Relaxed structures from a DFT study of SiH3(NEt2) adsorbed on hydroxylated monoclinic HfO2(-111), with 2.3 terminal OH and 2.3 bridging OH per nm²

They can include metastable forms and reference structures, such as a clean host or a free molecule. Learned potentials proposed many of the starting structures, and made any amorphous part.

A slab (C4H25Hf36NO78Si), relaxed in r2SCAN+rVV10 with the first 45 atoms held:
145
Lattice="11.8704 0 0 -4.9449 11.0328 0 0 0 32" pbc="T T F"
H 5.751 0.775 5.004
H 0.148 4.439 5
H 6.411 8.122 5.001
O 6.536 0.742 5.556
O 0.933 4.409 5.553
O 7.196 8.091 5.554
H 7.313 2.317 5.789
H 1.708 5.995 5.787
H -3.897 9.674 5.787
O 7.827 3.063 6.194
O 2.221 6.74 6.193
O -3.384 10.418 6.194
O 10.59 0.437 6.717
O 4.985 4.115 6.717
O -0.62 7.793 6.717
O 4.18 0.523 6.891
O -1.425 4.201 6.891
O 4.84 7.878 6.891
O 1.743 1.992 7.309
Hf 9.5 2.307 7.263
O 8.008 5.67 7.308
Hf 3.895 5.984 7.263
O 2.403 9.348 7.307
Hf -1.71 9.662 7.263
Hf 6.26 0.164 7.485
O 8.253 0.694 7.528
Hf 3.756 2.563 7.468
Hf 0.655 3.841 7.484
O 2.648 4.372 7.528
Hf -1.849 6.241 7.467
Hf 6.92 7.519 7.484
O -2.957 8.05 7.527
Hf 4.416 9.918 7.467
Hf 0.508 0.409 7.787
Hf 6.774 4.087 7.787
Hf 1.168 7.764 7.787
O 5.817 2.115 8.188
O 0.213 5.793 8.187
O 6.478 9.47 8.187
O -0.555 2.245 8.378
O 5.71 5.923 8.378
O 0.104 9.6 8.378
O 8.502 3.201 8.729
O 2.897 6.879 8.728
O -2.708 10.556 8.728
O 3.7 2.774 9.428
O -1.907 6.456 9.444
O 4.372 10.128 9.432
O 6.611 0.144 9.79
O 1.006 3.835 9.783
O 7.293 7.52 9.812
O 0.207 0.29 9.949
O 6.47 3.982 9.934
O 0.859 7.658 9.948
Hf 5.492 1.979 10.288
Hf -0.127 5.667 10.316
Hf 6.159 9.328 10.291
Hf -0.263 2.283 10.542
Hf 6 5.967 10.533
O 4.221 0.416 10.585
O -1.386 4.083 10.593
O 4.878 7.771 10.57
Hf 0.377 9.638 10.587
O 9.636 1.666 10.695
Hf 8.515 3.486 10.748
O 4.027 5.367 10.685
Hf 2.901 7.177 10.747
O -1.598 9.035 10.7
Hf -2.688 10.863 10.75
Hf 8.358 0.113 10.972
Hf 2.753 3.807 10.968
Hf -2.818 7.451 11.04
O 1.771 1.81 11.336
O 2.419 9.159 11.347
O 8.033 5.46 11.354
O 7.23 1.949 11.492
O 1.627 5.631 11.51
O -3.976 9.314 11.574
O 4.545 3.002 11.831
O -1.066 6.631 11.902
O 5.19 10.283 11.859
O -0.257 2.587 12.568
O 6.018 6.314 12.557
O 0.341 9.904 12.621
O 8.816 3.493 12.901
O 3.219 7.2 12.897
O -2.35 10.933 12.893
O 8.041 0.006 13.064
O 2.433 3.681 13.061
O -3.175 7.332 13.142
Hf 1.495 1.709 13.495
Hf 7.747 5.349 13.48
Hf 2.106 9.044 13.477
Hf -3.623 9.381 13.733
O 5.589 1.42 13.766
Hf 7.588 1.934 13.786
Hf 4.5 3.247 13.786
O 0.009 5.047 13.843
Hf 1.999 5.611 13.797
Hf 5.125 10.58 13.806
O 0.202 0.144 13.852
O 6.507 3.785 13.936
Hf -1.105 6.803 13.962
Hf 5.003 7.156 14.03
O 0.919 7.436 13.992
O 6.3 8.802 13.989
Hf -1.259 3.43 14.053
Hf -0.615 10.913 14.172
O 9.666 1.558 14.425
O 4.082 5.279 14.395
O -1.552 8.884 14.352
O 3.912 9.011 14.542
O 3.275 1.753 14.573
O 9.494 5.244 14.576
O 1.228 10.131 15.024
O 0.432 2.672 15.105
O 6.655 6.296 15.097
H -2.775 10.474 15.355
H 0.963 3.412 15.503
H 7.267 6.962 15.465
H 1.715 10.861 15.483
O 7.324 1.422 15.741
O 1.793 4.941 15.72
O -3.569 8.355 15.733
Si -1.954 9.118 16.089
H -0.804 10.211 16.132
H 2.617 4.875 16.21
H 8.126 1.408 16.27
H 0.781 8.393 16.29
N -1.106 7.498 16.414
H 7.69 8.738 16.372
H -0.729 4.848 16.72
H -2.814 6.354 16.798
H 0.805 6.758 16.914
C 0.269 7.708 16.961
C -1.88 6.591 17.302
H -2.421 9.533 17.459
C -1.162 5.288 17.621
H -1.87 4.579 18.054
H -2.142 7.105 18.236
H -0.342 5.417 18.328
C 0.327 8.278 18.373
H -0.165 9.249 18.439
H 1.373 8.417 18.654
H -0.126 7.62 19.116

A slab (C4H25Hf36NO78Si), relaxed in r2SCAN+rVV10 with the first 45 atoms held:
145
Lattice="11.8704 0 0 -4.9449 11.0328 0 0 0 32" pbc="T T F"
H 5.751 0.775 5.004
H 0.148 4.439 5
H 6.411 8.122 5.001
O 6.536 0.742 5.556
O 0.933 4.409 5.553
O 7.196 8.091 5.554
H 7.313 2.317 5.789
H 1.708 5.995 5.787
H -3.897 9.674 5.787
O 7.827 3.063 6.194
O 2.221 6.74 6.193
O -3.384 10.418 6.194
O 10.59 0.437 6.717
O 4.985 4.115 6.717
O -0.62 7.793 6.717
O 4.18 0.523 6.891
O -1.425 4.201 6.891
O 4.84 7.878 6.891
O 1.743 1.992 7.309
Hf 9.5 2.307 7.263
O 8.008 5.67 7.308
Hf 3.895 5.984 7.263
O 2.403 9.348 7.307
Hf -1.71 9.662 7.263
Hf 6.26 0.164 7.485
O 8.253 0.694 7.528
Hf 3.756 2.563 7.468
Hf 0.655 3.841 7.484
O 2.648 4.372 7.528
Hf -1.849 6.241 7.467
Hf 6.92 7.519 7.484
O -2.957 8.05 7.527
Hf 4.416 9.918 7.467
Hf 0.508 0.409 7.787
Hf 6.774 4.087 7.787
Hf 1.168 7.764 7.787
O 5.817 2.115 8.188
O 0.213 5.793 8.187
O 6.478 9.47 8.187
O -0.555 2.245 8.378
O 5.71 5.923 8.378
O 0.104 9.6 8.378
O 8.502 3.201 8.729
O 2.897 6.879 8.728
O -2.708 10.556 8.728
O 3.698 2.761 9.433
O -1.907 6.436 9.434
O 4.358 10.119 9.434
O 6.614 0.149 9.788
O 1.004 3.827 9.794
O 7.274 7.5 9.786
O 0.204 0.303 9.944
O 6.472 3.975 9.937
O 0.865 7.652 9.936
Hf 5.492 1.977 10.294
Hf -0.114 5.653 10.294
Hf 6.154 9.334 10.294
Hf 5.996 5.952 10.539
Hf 0.391 9.63 10.542
O 4.226 0.414 10.622
Hf -0.274 2.282 10.595
O -1.379 4.089 10.626
O 4.886 7.769 10.614
O 9.626 1.676 10.682
O 4.017 5.363 10.669
Hf 2.907 7.176 10.748
O -1.588 9.036 10.668
Hf -2.703 10.853 10.748
Hf 8.523 3.49 10.757
Hf 8.363 0.111 10.981
Hf 2.755 3.799 10.977
Hf -2.848 7.476 10.98
O 1.767 1.8 11.353
O 8.037 5.462 11.354
O 2.431 9.147 11.352
O 7.244 1.953 11.508
O 1.627 5.632 11.512
O -3.976 9.309 11.498
O 4.557 3.021 11.831
O -1.047 6.682 11.846
O 5.212 10.357 11.847
O -0.303 2.528 12.637
O 5.985 6.212 12.569
O 0.373 9.862 12.569
O 3.201 7.201 12.919
O -2.413 10.871 12.913
O 8.822 3.514 12.957
O 2.436 3.662 13.071
O -3.189 7.348 13.064
O 3.086 11.003 13.075
Hf 1.457 1.681 13.497
Hf 7.73 5.35 13.489
Hf 2.125 9.033 13.512
O 5.59 1.38 13.674
O 6.256 8.742 13.745
Hf 7.588 1.913 13.776
Hf 4.496 3.199 13.792
O -0.008 5.072 13.827
Hf 1.993 5.601 13.787
Hf -1.112 6.904 13.804
Hf -3.622 9.28 13.797
Hf 5.153 10.559 13.811
O 0.24 0.088 14.018
O 6.51 3.757 14.015
Hf 5.008 7.141 14.031
O 0.912 7.442 14.011
Hf -0.603 10.823 14.018
Hf -1.28 3.494 14.204
O 4.078 5.243 14.39
O -1.555 8.922 14.407
O 9.636 1.535 14.452
O -2.363 5.388 14.523
O 3.278 1.659 14.56
O 3.921 9.015 14.577
O 0.544 2.726 15.085
O 6.688 6.384 15.099
O 1.057 10.058 15.083
H 1.082 3.476 15.45
H 7.205 7.144 15.481
H 1.56 10.845 15.458
O 7.201 1.26 15.686
O 1.823 4.995 15.738
O 7.972 8.68 15.733
H 2.685 4.939 16.16
H -0.307 6.062 16.183
H -3.088 8.646 16.248
H 7.966 1.123 16.252
H 8.111 3.219 16.394
H 11.397 0.971 16.494
H 8.617 4.887 16.522
N 10.181 3.487 16.691
C 8.758 3.898 16.952
C -0.806 5.864 17.133
H -1.82 6.265 17.13
Si 10.474 1.802 17.277
H 0.263 4.026 17.288
H 9.169 1.113 17.419
C -0.752 4.382 17.461
H -0.229 6.401 17.888
C 8.315 3.912 18.409
H 7.247 4.136 18.437
H -0.955 4.252 18.528
H -0.859 1.932 18.658
H 8.462 2.95 18.904
H 8.825 4.68 18.99
